Relaxed structures: Fm-3m Al(100) on I41/amd YSi2(001)

2 cells of Al(100) on 1 of YSi2(001), with [010] along [010]; the film is strained by −0.6% and −0.6% in the plane and +0.8% along its normal. The learned potential PET-MAD placed the film on the substrate, for up to three pairs of terminations. DFT then relaxed up to 6 Å on each side of the interface, with the rest of the substrate held and the rest of the film rigid, and the same atoms of each slab alone.

The interface (Al12Si8Y4), relaxed in r2SCAN+rVV10:
24
Lattice="3.9527 0 0 0 3.9527 0 0 0 38.4" pbc="T T F"
Si 1.979 3.947 6.825
Y 0.004 1.974 7.921
Si 1.98 3.949 9.113
Si 1.98 1.973 10.362
Y 0 3.951 11.553
Si 1.976 1.976 12.671
Si 0 1.976 13.922
Y 1.977 0 15.158
Si 0.001 1.975 16.336
Si 0.002 3.951 17.607
Y 1.978 1.974 18.739
Si 0.002 3.95 19.987
Al 0.003 1.972 21.674
Al 1.979 3.949 21.663
Al 1.98 1.972 23.655
Al 0.003 3.948 23.718
Al 0.003 1.972 25.726
Al 1.98 3.948 25.718
Al 1.98 1.972 27.786
Al 0.003 3.948 27.786
Al 0.003 1.971 29.809
Al 1.979 3.947 29.809
Al 1.981 1.97 31.848
Al 0.004 3.946 31.848

The strained slab of Fm-3m Al(100) alone (Al12), relaxed in r2SCAN+rVV10:
12
Lattice="3.9527 0 0 0 3.9527 0 0 0 24" pbc="T T F"
Al 0.006 1.97 6.906
Al 1.982 3.946 6.906
Al 1.982 1.97 8.926
Al 0.006 3.947 8.926
Al 0.005 1.97 10.942
Al 1.982 3.946 10.942
Al 1.981 1.97 13.014
Al 0.005 3.946 13.014
Al 0.004 1.969 15.037
Al 1.981 3.946 15.037
Al 1.982 1.968 17.076
Al 0.006 3.944 17.076
